Relaxed structures from a DFT study of these cases:
- a Si vacancy near the interface of SiO2 on the polar faces of 4H-SiC
- a Si vacancy with added 4 H near the interface of SiO2 on the polar faces of 4H-SiC

They can include metastable forms and reference structures, such as a clean host or a free molecule. Learned potentials proposed many of the starting structures, and made any amorphous part.

A periodic cell (C91H12O63Si119), relaxed in r2SCAN:
285
Lattice="11.0972 0 0 -0.4268 11.089 0 -0.8096 0.6209 25.9901" pbc="T T T"
C 4.057 4.634 0.5
C 4.925 1.633 0.641
C 3.167 7.624 0.623
C 7.955 1.039 0.728
C 1.881 2.381 0.75
C 0.967 5.299 0.72
C 6.154 6.861 0.694
C 8.272 9.024 0.695
C 2.312 10.558 0.75
C 10.845 0.109 0.754
C 10.008 3.049 0.776
C 7.028 3.888 0.77
C 9.178 6.064 0.808
C 0.179 8.287 0.794
C 5.298 9.814 0.776
Si 3.62 2.897 1.226
Si 2.75 5.851 1.164
Si 6.591 2.173 1.339
Si 5.734 5.128 1.288
Si 7.849 7.319 1.346
Si 4.873 8.083 1.327
Si 1.891 8.816 1.336
Si 7.029 10.318 1.262
Si 1.454 0.659 1.369
Si 0.6 3.577 1.374
Si 8.733 4.315 1.383
Si -0.23 6.583 1.427
Si 9.979 9.497 1.368
Si 4.028 11.04 1.355
Si 9.628 1.363 1.485
C 2.747 5.841 3.12
C 1.463 0.667 3.249
C 6.59 2.148 3.226
C 3.615 2.896 3.153
C 5.724 5.109 3.189
C 7.872 7.317 3.229
C 4.875 8.07 3.211
C 1.901 8.804 3.225
C 9.996 9.519 3.249
C 7.03 10.309 3.184
C 4.03 11.033 3.234
C 9.597 1.386 3.321
C 0.614 3.607 3.253
C 8.732 4.353 3.256
C -0.225 6.569 3.28
Si 3.179 1.177 3.847
Si 5.305 3.383 3.834
Si 2.336 4.122 3.812
Si 7.435 5.591 3.848
Si 4.445 6.339 3.819
Si 1.492 7.07 3.844
Si 6.587 8.568 3.832
Si 6.167 0.427 3.853
Si 0.206 1.893 3.912
Si 8.294 2.63 3.883
Si 10.441 4.842 3.885
Si 9.58 7.803 3.88
Si 3.603 9.303 3.86
Si 0.614 10.026 3.871
Si 8.723 10.749 3.889
C 6.166 0.415 5.746
C 3.177 1.173 5.749
C 5.309 3.375 5.734
C 2.338 4.121 5.724
C 7.44 5.593 5.74
C 4.451 6.341 5.727
C 1.49 7.072 5.739
C 6.587 8.563 5.735
C 0.196 1.896 5.788
C 8.293 2.63 5.766
C 10.439 4.848 5.766
C 9.585 7.807 5.762
C 3.605 9.301 5.758
C 0.616 10.031 5.764
C 8.723 10.755 5.769
Si 1.477 0.668 6.399
Si 9.576 1.394 6.383
Si 6.582 2.134 6.374
Si 3.608 2.891 6.38
Si 0.636 3.626 6.377
Si 8.725 4.359 6.372
Si 5.727 5.103 6.352
Si 2.757 5.838 6.372
Si -0.218 6.577 6.369
Si 7.868 7.325 6.355
Si 4.882 8.065 6.38
Si 1.899 8.8 6.38
Si 10.007 9.531 6.394
Si 7.016 10.278 6.386
Si 4.03 11.029 6.38
C 5.726 5.101 8.23
C -0.213 6.582 8.248
C 7.87 7.331 8.226
C 1.476 0.671 8.291
C 9.576 1.393 8.257
C 6.579 2.123 8.26
C 3.609 2.889 8.282
C 0.64 3.626 8.257
C 8.729 4.357 8.252
C 2.752 5.835 8.264
C 4.885 8.064 8.297
C 1.895 8.803 8.265
C 10.005 9.537 8.282
C 7.019 10.284 8.272
C 4.026 11.03 8.272
Si 6.991 3.852 8.842
Si 9.164 6.115 8.833
Si 7.876 0.917 8.919
Si 4.877 1.656 8.939
Si 1.907 2.402 8.925
Si 10.037 3.107 8.855
Si 4.032 4.612 8.915
Si 1.049 5.343 8.911
Si 6.181 6.813 8.869
Si 3.161 7.561 8.895
Si 0.19 8.305 8.904
Si 8.289 9.046 8.904
Si 5.312 9.811 8.902
Si 2.329 10.523 8.914
Si -0.667 11.267 8.911
C 10.05 3.095 10.719
C 6.992 3.824 10.696
C 9.178 6.115 10.687
C 6.282 6.713 10.74
C 7.892 0.928 10.836
C 1.904 2.411 10.835
C 4.038 4.618 10.828
C 1.041 5.327 10.826
C 3.03 7.527 10.773
C 0.168 8.303 10.8
C 8.283 9.044 10.807
C 5.341 9.94 10.783
C 2.322 10.525 10.81
C -0.671 11.277 10.805
C 4.871 1.67 10.875
Si 8.733 4.353 11.116
H 5.545 7.388 11.142
H 5.12 8.944 11.127
H 3.991 7.816 11.167
Si 1.468 0.678 11.419
Si 5.782 5.054 11.407
Si -0.252 6.559 11.409
Si 7.911 7.293 11.415
Si 1.858 8.812 11.438
Si 9.998 9.548 11.407
Si 9.591 1.433 11.463
Si 6.608 2.154 11.46
Si 3.596 2.912 11.506
Si 0.597 3.618 11.465
Si 2.74 5.823 11.466
Si 7.039 10.299 11.465
Si 4.005 11.029 11.497
H 4.959 8.191 12.633
C 8.735 4.346 12.842
C 1.473 0.683 13.279
C 5.811 5.087 13.297
C -0.283 6.537 13.315
C 7.898 7.281 13.327
C 1.881 8.802 13.322
C 10.012 9.565 13.278
C 9.585 1.459 13.445
C 6.618 2.176 13.396
C 0.563 3.63 13.423
C 2.784 5.864 13.374
C 7.021 10.279 13.367
C 4.012 10.986 13.426
C 3.579 2.927 13.473
C 4.923 8.078 13.716
Si 7.635 5.442 13.827
Si 8.354 2.882 13.899
Si 10.194 4.797 13.869
Si 1.422 7.075 13.918
Si 9.605 7.823 13.875
Si 0.611 10.053 13.904
Si 6.164 0.432 13.99
Si 3.157 1.157 13.979
Si 0.225 1.88 14.013
Si 5.345 3.408 13.981
Si 4.545 6.282 13.994
Si 8.735 10.788 13.955
Si 2.244 4.199 14.059
Si 6.694 8.542 14.079
Si 3.524 9.249 14.142
C 8.72 4.406 15.169
H 1.271 7.134 15.367
O 9.596 7.97 15.509
O 6.048 0.44 15.607
O 2.952 1.035 15.612
O 5.507 3.58 15.62
O 4.755 6.093 15.618
O 0.65 10.225 15.551
O 8.778 10.547 15.593
O 0.431 1.671 15.677
O 1.994 4.479 15.678
O 7.065 8.585 15.694
O 3.22 9.01 15.751
Si 1.528 0.549 16.245
Si 8.569 9.04 16.186
H 8.702 4.444 16.256
Si 5.169 4.846 16.57
H 10.394 1.764 17.099
Si 2.392 5.109 17.128
O 2.444 6.726 17.141
Si 6.211 0.77 17.168
Si 3.039 8.241 17.181
O 7.446 1.799 17.328
O 3.859 4.508 17.456
O 6.263 5.226 17.691
O 4.882 1.494 17.766
O 4.526 8.191 17.803
O 8.837 8.99 17.754
O 1.236 11.484 17.844
O 6.059 10.431 17.895
O 10.014 1.542 17.961
O 2.041 9.055 18.161
O 1.478 4.553 18.344
Si 8.605 2.164 18.397
O 8.723 3.786 18.535
Si 5.572 9.076 18.646
O 8.951 6.497 18.718
Si 8.406 8.008 18.963
O 6.793 8.087 19.021
Si 1.458 10.323 18.983
Si 4.543 2.216 19.183
O 2.975 2.579 19.323
Si 5.876 5.032 19.294
O 5.462 3.487 19.496
Si 8.702 5.09 19.5
Si 1.864 3.688 19.676
H 4.836 5.951 19.746
O 0.034 10.058 19.686
O 8.157 1.456 19.784
O 4.846 9.535 20.003
O 0.509 2.987 20.225
O 7.23 5.239 20.159
O 2.494 10.663 20.203
O 4.97 1.14 20.302
O 9.031 8.597 20.319
O 9.804 4.885 20.656
Si 4.051 10.748 20.692
O 2.417 4.655 20.887
Si 10.071 9.712 20.854
Si 8.65 1.183 21.293
Si -0.531 3.613 21.314
O 9.232 11.002 21.349
O 9.492 2.498 21.743
O 1.043 6.711 21.757
O -0.235 9.043 22.1
O 7.328 0.946 22.217
Si 1.64 5.259 22.182
O 4.513 10.655 22.243
O 0.398 4.231 22.513
Si 0.187 7.646 22.766
Si 5.611 11.523 23.077
O 9.957 6.803 23.202
O 2.527 5.525 23.51
O 5.208 1.571 23.837
O 8.827 4.461 24.093
O 1.135 7.915 24.056
O 4.094 3.702 24.218
O 9.763 2.032 24.313
O 5.079 5.988 24.308
O 3.932 8.18 24.265
O 6.672 8.247 24.272
O 2.383 10.115 24.329
O 8.705 10.374 24.328
O 6.158 10.657 24.314
O -0.006 11.234 24.326
O 2.61 1.584 24.362
Si 9.584 5.878 24.468
Si 3.674 5.18 24.605
Si 4.062 2.207 24.75
Si 5.318 7.512 24.816
Si 2.438 8.56 24.765
Si 7.313 9.669 24.834
Si 1.493 11.317 24.898
Si 9.628 11.625 24.881
Si 8.794 3.122 25.039
O 7.441 2.14 25.318
O -0.099 5.663 25.28
O 8.541 6.763 25.349
H 0.989 3.013 25.644
H 6.25 4.498 25.665
H -0.648 8.861 25.689
H 4.455 10.444 25.674

A periodic cell (C91H12O63Si119, charge +1, net moment 1 μB), relaxed in r2SCAN:
285
Lattice="11.0972 0 0 -0.4268 11.089 0 -0.8096 0.6209 25.9901" pbc="T T T"
C 4.055 4.634 0.496
C 4.924 1.633 0.638
C 3.168 7.625 0.618
C 10.846 0.109 0.75
C 7.957 1.04 0.719
C 1.88 2.382 0.745
C 0.964 5.297 0.709
C 6.155 6.861 0.69
C 8.273 9.025 0.691
C 2.312 10.559 0.745
C 10.007 3.048 0.771
C 7.026 3.887 0.765
C 9.181 6.061 0.797
C 0.181 8.287 0.79
C 5.298 9.814 0.772
Si 3.619 2.899 1.222
Si 2.75 5.856 1.159
Si 6.586 2.173 1.335
Si 5.731 5.13 1.283
Si 7.846 7.325 1.343
Si 4.873 8.085 1.322
Si 1.893 8.82 1.331
Si 7.026 10.32 1.256
Si 4.026 11.042 1.35
Si 1.453 0.661 1.364
Si 0.596 3.575 1.371
Si 8.73 4.312 1.378
Si -0.23 6.59 1.425
Si 9.977 9.5 1.364
Si 9.627 1.363 1.482
C 2.746 5.841 3.116
C 1.464 0.667 3.246
C 6.591 2.147 3.222
C 3.615 2.896 3.15
C 5.724 5.108 3.186
C 7.874 7.316 3.225
C 4.875 8.069 3.208
C 1.902 8.804 3.222
C 9.998 9.519 3.245
C 7.031 10.308 3.18
C 4.03 11.033 3.231
C 9.598 1.386 3.318
C 0.614 3.607 3.25
C 8.732 4.353 3.251
C -0.224 6.569 3.275
Si 3.178 1.178 3.845
Si 5.303 3.383 3.831
Si 2.335 4.123 3.81
Si 7.434 5.591 3.846
Si 4.445 6.341 3.817
Si 1.494 7.073 3.842
Si 6.586 8.57 3.83
Si 6.165 0.427 3.851
Si 0.205 1.894 3.91
Si 8.293 2.63 3.881
Si 10.44 4.842 3.883
Si 9.579 7.806 3.879
Si 3.603 9.305 3.859
Si 0.614 10.028 3.869
Si 8.722 10.75 3.887
C 6.167 0.414 5.743
C 3.178 1.172 5.747
C 5.31 3.373 5.731
C 2.339 4.12 5.721
C 7.441 5.592 5.737
C 4.452 6.34 5.724
C 1.491 7.071 5.737
C 6.588 8.562 5.731
C 0.197 1.895 5.786
C 8.294 2.629 5.763
C 10.44 4.848 5.763
C 9.586 7.806 5.759
C 3.606 9.3 5.755
C 0.617 10.03 5.763
C 8.724 10.754 5.767
Si 1.479 0.666 6.399
Si 9.578 1.393 6.383
Si 6.584 2.132 6.375
Si 3.61 2.889 6.38
Si 0.638 3.625 6.377
Si 8.726 4.357 6.371
Si 5.729 5.1 6.352
Si 2.759 5.836 6.372
Si -0.216 6.576 6.369
Si 7.87 7.323 6.355
Si 4.884 8.063 6.38
Si 1.901 8.798 6.38
Si 10.009 9.53 6.395
Si 7.018 10.277 6.386
Si 4.032 11.027 6.381
C 5.726 5.101 8.229
C -0.212 6.582 8.246
C 7.87 7.331 8.225
C 1.476 0.671 8.29
C 9.576 1.392 8.257
C 6.579 2.122 8.259
C 3.61 2.889 8.281
C 0.641 3.627 8.256
C 8.729 4.357 8.251
C 2.753 5.835 8.263
C 4.886 8.064 8.295
C 1.895 8.803 8.264
C 10.005 9.537 8.281
C 7.019 10.284 8.271
C 4.026 11.03 8.271
Si 6.993 3.85 8.844
Si 9.167 6.113 8.835
Si 7.878 0.915 8.922
Si 4.878 1.655 8.943
Si 1.909 2.4 8.929
Si 10.039 3.105 8.859
Si 4.034 4.611 8.918
Si 1.052 5.341 8.915
Si 6.183 6.811 8.871
Si 3.163 7.56 8.898
Si 0.192 8.303 8.907
Si 8.291 9.043 8.908
Si 5.313 9.809 8.904
Si 2.33 10.521 8.917
Si -0.665 11.266 8.914
C 10.051 3.094 10.72
C 6.991 3.824 10.696
C 9.179 6.115 10.686
C 6.282 6.713 10.739
C 7.893 0.927 10.837
C 1.905 2.412 10.835
C 4.039 4.619 10.828
C 1.042 5.327 10.826
C 3.031 7.527 10.773
C 0.168 8.303 10.8
C 8.282 9.043 10.807
C 5.341 9.94 10.783
C 2.323 10.525 10.809
C -0.671 11.277 10.805
C 4.871 1.67 10.875
Si 8.731 4.355 11.119
H 5.544 7.387 11.142
H 5.117 8.946 11.131
H 3.989 7.82 11.171
Si 1.467 0.68 11.424
Si 5.781 5.056 11.412
Si -0.254 6.56 11.415
Si 7.91 7.294 11.421
Si 1.856 8.813 11.443
Si 9.997 9.549 11.412
Si 9.589 1.433 11.471
Si 6.607 2.155 11.466
Si 3.595 2.914 11.513
Si 0.596 3.619 11.472
Si 2.74 5.825 11.472
Si 7.037 10.3 11.471
Si 4.004 11.03 11.503
H 4.961 8.19 12.634
C 8.738 4.342 12.844
C 1.474 0.683 13.28
C 5.813 5.085 13.298
C -0.282 6.537 13.316
C 7.899 7.279 13.328
C 1.881 8.802 13.323
C 10.013 9.564 13.279
C 9.586 1.458 13.446
C 6.619 2.175 13.397
C 0.565 3.629 13.423
C 2.786 5.864 13.375
C 7.022 10.278 13.368
C 4.012 10.985 13.427
C 3.58 2.927 13.475
C 4.924 8.077 13.718
Si 7.636 5.441 13.833
Si 8.354 2.882 13.905
Si 10.194 4.797 13.875
Si 1.422 7.075 13.924
Si 9.605 7.823 13.881
Si 0.611 10.053 13.91
Si 6.163 0.432 13.997
Si 3.157 1.157 13.985
Si 0.226 1.88 14.019
Si 5.345 3.408 13.988
Si 4.547 6.282 14.001
Si 8.735 10.787 13.962
Si 2.244 4.201 14.066
Si 6.694 8.542 14.085
Si 3.524 9.248 14.149
C 8.719 4.407 15.172
H 1.269 7.135 15.372
O 9.597 7.971 15.512
O 6.045 0.439 15.61
O 2.952 1.034 15.614
O 5.51 3.581 15.622
O 4.759 6.092 15.619
O 0.649 10.228 15.552
O 8.779 10.546 15.595
O 0.434 1.673 15.677
O 1.989 4.481 15.68
O 7.067 8.584 15.696
O 3.216 9.008 15.752
Si 8.569 9.04 16.195
Si 1.529 0.55 16.252
H 8.701 4.445 16.259
Si 5.169 4.846 16.578
H 10.401 1.778 17.115
Si 2.389 5.109 17.134
O 2.443 6.726 17.139
Si 6.212 0.768 17.174
Si 3.038 8.24 17.187
O 7.448 1.797 17.324
O 3.855 4.505 17.454
O 6.262 5.227 17.696
O 4.883 1.491 17.771
O 4.526 8.19 17.803
O 8.837 8.991 17.76
O 1.236 11.486 17.848
O 6.063 10.427 17.894
O 10.013 1.54 17.969
O 2.038 9.057 18.161
O 1.475 4.551 18.347
Si 8.603 2.166 18.398
O 8.723 3.787 18.531
Si 5.572 9.074 18.648
O 8.952 6.497 18.718
Si 8.405 8.006 18.969
O 6.792 8.085 19.023
Si 1.456 10.322 18.987
Si 4.543 2.215 19.188
O 2.975 2.578 19.324
Si 5.877 5.031 19.301
O 5.462 3.486 19.498
Si 8.703 5.09 19.499
Si 1.863 3.684 19.678
O 0.029 10.059 19.684
O 8.149 1.46 19.785
H 4.836 5.951 19.751
O 4.845 9.535 20.003
O 0.51 2.983 20.23
O 7.232 5.238 20.163
O 2.491 10.661 20.208
O 4.968 1.14 20.309
O 9.029 8.597 20.325
O 9.807 4.885 20.654
Si 4.049 10.746 20.692
O 2.416 4.652 20.888
Si 10.068 9.715 20.852
Si 8.647 1.185 21.291
Si -0.533 3.612 21.313
O 9.229 11.005 21.351
O 9.488 2.501 21.746
O 1.045 6.715 21.755
O -0.235 9.051 22.101
O 7.328 0.946 22.221
Si 1.636 5.26 22.178
O 4.509 10.651 22.245
O 0.393 4.236 22.516
Si 0.187 7.652 22.757
Si 5.61 11.52 23.072
O 9.956 6.808 23.197
O 2.521 5.526 23.511
O 5.21 1.565 23.842
O 8.822 4.464 24.093
O 1.132 7.918 24.055
O 4.098 3.703 24.217
O 9.762 2.032 24.311
O 5.08 5.987 24.307
O 3.934 8.18 24.263
O 6.68 8.241 24.273
O 2.389 10.118 24.328
O 8.706 10.371 24.326
O 6.156 10.653 24.313
O -0.006 11.232 24.323
O 2.606 1.589 24.361
Si 9.583 5.879 24.453
Si 3.673 5.18 24.595
Si 4.061 2.207 24.741
Si 5.319 7.512 24.807
Si 2.438 8.561 24.755
Si 7.313 9.668 24.824
Si 1.494 11.318 24.889
Si 9.628 11.623 24.872
Si 8.792 3.121 25.031
O 7.44 2.138 25.317
O -0.103 5.673 25.279
O 8.549 6.767 25.35
H 0.988 3.016 25.64
H 6.248 4.496 25.66
H -0.646 8.86 25.684
H 4.456 10.445 25.669

A periodic cell (C91H12O63Si119, charge +2), relaxed in r2SCAN:
285
Lattice="11.0972 0 0 -0.4268 11.089 0 -0.8096 0.6209 25.9901" pbc="T T T"
C 4.053 4.634 0.492
C 4.922 1.633 0.634
C 3.168 7.626 0.613
C 10.846 0.109 0.745
C 7.958 1.041 0.71
C 1.879 2.383 0.741
C 0.959 5.293 0.698
C 6.157 6.861 0.686
C 8.274 9.025 0.687
C 2.312 10.561 0.74
C 10.005 3.046 0.766
C 7.024 3.886 0.761
C 9.184 6.058 0.785
C 0.183 8.289 0.785
C 5.297 9.815 0.767
Si 3.617 2.901 1.218
Si 2.751 5.861 1.155
Si 6.581 2.174 1.33
Si 5.728 5.132 1.279
Si 7.843 7.331 1.34
Si 4.871 8.087 1.318
Si 1.895 8.824 1.327
Si 7.024 10.322 1.251
Si 4.024 11.044 1.345
Si 1.451 0.662 1.36
Si 0.591 3.574 1.369
Si 8.728 4.31 1.373
Si -0.23 6.598 1.425
Si 9.976 9.503 1.361
Si 9.627 1.363 1.479
C 3.615 2.896 3.148
C 2.745 5.841 3.112
C 1.464 0.668 3.243
C 6.592 2.146 3.218
C 0.613 3.607 3.247
C 8.731 4.353 3.247
C 5.724 5.108 3.183
C 7.875 7.315 3.221
C 4.875 8.069 3.204
C 1.902 8.805 3.219
C 9.999 9.519 3.243
C 7.032 10.308 3.176
C 4.03 11.032 3.228
C 9.598 1.386 3.315
C -0.224 6.568 3.271
Si 6.164 0.427 3.849
Si 3.177 1.179 3.842
Si 5.302 3.384 3.828
Si 2.334 4.124 3.808
Si 7.432 5.591 3.844
Si 4.444 6.341 3.815
Si 1.495 7.075 3.841
Si 6.584 8.571 3.828
Si 0.204 1.895 3.909
Si 8.292 2.631 3.879
Si 10.438 4.842 3.88
Si 9.578 7.808 3.878
Si 3.603 9.307 3.857
Si 0.614 10.029 3.867
Si 8.721 10.751 3.885
C 6.168 0.413 5.742
C 3.179 1.171 5.745
C 5.31 3.373 5.728
C 2.34 4.12 5.72
C 7.441 5.592 5.735
C 4.452 6.34 5.721
C 1.491 7.071 5.735
C 6.588 8.561 5.729
C 0.198 1.895 5.784
C 8.294 2.629 5.761
C 10.441 4.848 5.76
C 9.587 7.806 5.757
C 3.607 9.3 5.753
C 0.618 10.03 5.761
C 8.725 10.753 5.765
Si 1.48 0.666 6.398
Si 9.579 1.393 6.382
Si 6.585 2.13 6.374
Si 3.611 2.887 6.379
Si 0.638 3.624 6.377
Si 8.727 4.357 6.37
Si 5.73 5.099 6.35
Si 2.76 5.835 6.372
Si -0.214 6.575 6.369
Si 7.871 7.322 6.354
Si 4.884 8.062 6.38
Si 1.902 8.798 6.38
Si 10.011 9.53 6.394
Si 7.019 10.276 6.386
Si 4.033 11.026 6.38
C 8.73 4.357 8.249
C 5.726 5.101 8.227
C -0.211 6.582 8.245
C 7.87 7.331 8.224
C 1.476 0.672 8.289
C 9.576 1.392 8.257
C 6.579 2.122 8.258
C 3.61 2.889 8.28
C 0.641 3.627 8.256
C 2.753 5.836 8.262
C 4.886 8.064 8.294
C 1.895 8.803 8.263
C 10.005 9.537 8.28
C 7.019 10.283 8.27
C 4.027 11.03 8.27
Si 6.994 3.848 8.844
Si 9.169 6.112 8.836
Si 7.879 0.913 8.924
Si 4.879 1.653 8.945
Si 1.911 2.399 8.93
Si 10.04 3.104 8.861
Si 4.036 4.61 8.919
Si 1.054 5.341 8.917
Si 6.184 6.81 8.872
Si 3.165 7.56 8.899
Si 0.194 8.302 8.908
Si 8.292 9.042 8.909
Si 5.314 9.808 8.906
Si 2.332 10.52 8.918
Si -0.663 11.264 8.915
C 10.053 3.093 10.723
C 6.991 3.823 10.695
C 9.179 6.116 10.686
C 6.282 6.713 10.739
C 7.893 0.927 10.837
C 1.906 2.412 10.835
C 4.039 4.619 10.828
C 1.043 5.328 10.827
C 3.03 7.528 10.773
C 0.167 8.303 10.8
C 8.282 9.043 10.807
C 5.34 9.941 10.782
C 2.323 10.524 10.809
C -0.671 11.277 10.805
C 4.87 1.671 10.876
Si 8.727 4.358 11.121
H 5.543 7.388 11.142
H 5.113 8.948 11.134
H 3.986 7.825 11.174
Si 1.465 0.682 11.428
Si 5.78 5.058 11.415
Si -0.256 6.561 11.419
Si 7.908 7.295 11.424
Si 1.854 8.814 11.447
Si 9.994 9.55 11.416
Si 9.587 1.434 11.478
Si 6.606 2.157 11.471
Si 3.594 2.917 11.519
Si 0.595 3.622 11.479
Si 2.739 5.827 11.477
Si 7.035 10.301 11.476
Si 4.003 11.032 11.507
H 4.963 8.19 12.634
C 8.742 4.337 12.845
C 1.476 0.682 13.28
C 5.817 5.083 13.298
C -0.281 6.535 13.318
C 7.902 7.276 13.328
C 1.882 8.801 13.324
C 10.014 9.563 13.28
C 9.588 1.456 13.447
C 6.621 2.174 13.399
C 0.567 3.629 13.424
C 2.789 5.863 13.377
C 7.023 10.276 13.369
C 4.013 10.984 13.427
C 3.582 2.927 13.476
C 4.926 8.077 13.717
Si 7.637 5.44 13.839
Si 8.352 2.883 13.913
Si 10.194 4.798 13.882
Si 1.422 7.077 13.931
Si 9.605 7.824 13.888
Si 0.61 10.055 13.916
Si 6.162 0.431 14.004
Si 3.158 1.158 13.991
Si 0.226 1.881 14.027
Si 5.346 3.409 13.997
Si 4.548 6.284 14.007
Si 8.734 10.786 13.97
Si 2.244 4.203 14.075
Si 6.693 8.542 14.093
Si 3.524 9.247 14.156
C 8.718 4.408 15.176
H 1.268 7.136 15.378
O 9.598 7.971 15.515
O 6.042 0.438 15.613
O 2.953 1.034 15.617
O 5.514 3.584 15.625
O 4.764 6.091 15.621
O 0.649 10.23 15.555
O 8.78 10.544 15.598
O 0.438 1.675 15.679
O 1.983 4.484 15.683
O 7.07 8.582 15.698
O 3.215 9.004 15.753
Si 8.57 9.039 16.204
Si 1.53 0.551 16.261
H 8.698 4.447 16.262
Si 5.169 4.847 16.587
H 10.409 1.795 17.131
Si 2.385 5.109 17.142
O 2.441 6.725 17.138
Si 6.216 0.764 17.181
Si 3.038 8.239 17.195
O 7.455 1.791 17.318
O 3.852 4.502 17.452
O 6.261 5.231 17.703
O 4.888 1.487 17.777
O 4.528 8.187 17.803
O 8.838 8.99 17.767
O 6.068 10.419 17.891
O 1.237 11.488 17.853
O 10.017 1.543 17.977
O 2.038 9.059 18.162
Si 8.603 2.166 18.399
O 1.472 4.547 18.351
O 8.717 3.788 18.526
O 8.952 6.496 18.717
Si 5.573 9.071 18.651
Si 8.405 8.003 18.976
O 6.792 8.081 19.028
Si 1.454 10.322 18.993
Si 4.546 2.213 19.194
O 2.977 2.577 19.323
Si 5.879 5.031 19.31
O 5.467 3.484 19.498
Si 8.703 5.089 19.498
Si 1.864 3.679 19.681
O 0.025 10.059 19.682
O 8.144 1.461 19.785
H 4.835 5.947 19.761
O 4.843 9.537 20.002
O 0.513 2.976 20.236
O 7.236 5.238 20.168
O 2.487 10.66 20.213
O 4.965 1.14 20.319
O 9.029 8.593 20.332
O 9.81 4.882 20.649
Si 4.046 10.745 20.694
O 2.415 4.649 20.891
Si 10.065 9.717 20.852
Si 8.645 1.186 21.29
Si -0.533 3.609 21.312
O 9.226 11.006 21.352
O 9.485 2.501 21.748
O 1.046 6.717 21.752
O -0.233 9.058 22.102
O 7.328 0.945 22.224
Si 1.633 5.26 22.174
O 4.507 10.645 22.248
O 0.388 4.24 22.518
Si 0.189 7.657 22.749
Si 5.608 11.516 23.067
O 9.955 6.812 23.19
O 2.516 5.527 23.512
O 5.211 1.56 23.845
O 8.816 4.466 24.091
O 1.13 7.919 24.054
O 4.103 3.703 24.215
O 9.76 2.031 24.309
O 5.082 5.986 24.306
O 3.936 8.181 24.26
O 6.687 8.235 24.273
O 2.393 10.12 24.326
O 8.709 10.367 24.324
O 6.154 10.649 24.313
O -0.005 11.23 24.319
O 2.603 1.594 24.359
Si 9.581 5.879 24.437
Si 3.673 5.181 24.585
Si 4.06 2.207 24.733
Si 2.439 8.562 24.744
Si 5.32 7.511 24.799
Si 7.314 9.667 24.816
Si 1.495 11.32 24.88
Si 9.629 11.621 24.863
Si 8.79 3.12 25.022
O 7.437 2.136 25.315
O -0.109 5.685 25.279
O 8.556 6.769 25.351
H 0.987 3.018 25.636
H 6.245 4.494 25.656
H -0.644 8.861 25.679
H 4.456 10.445 25.664
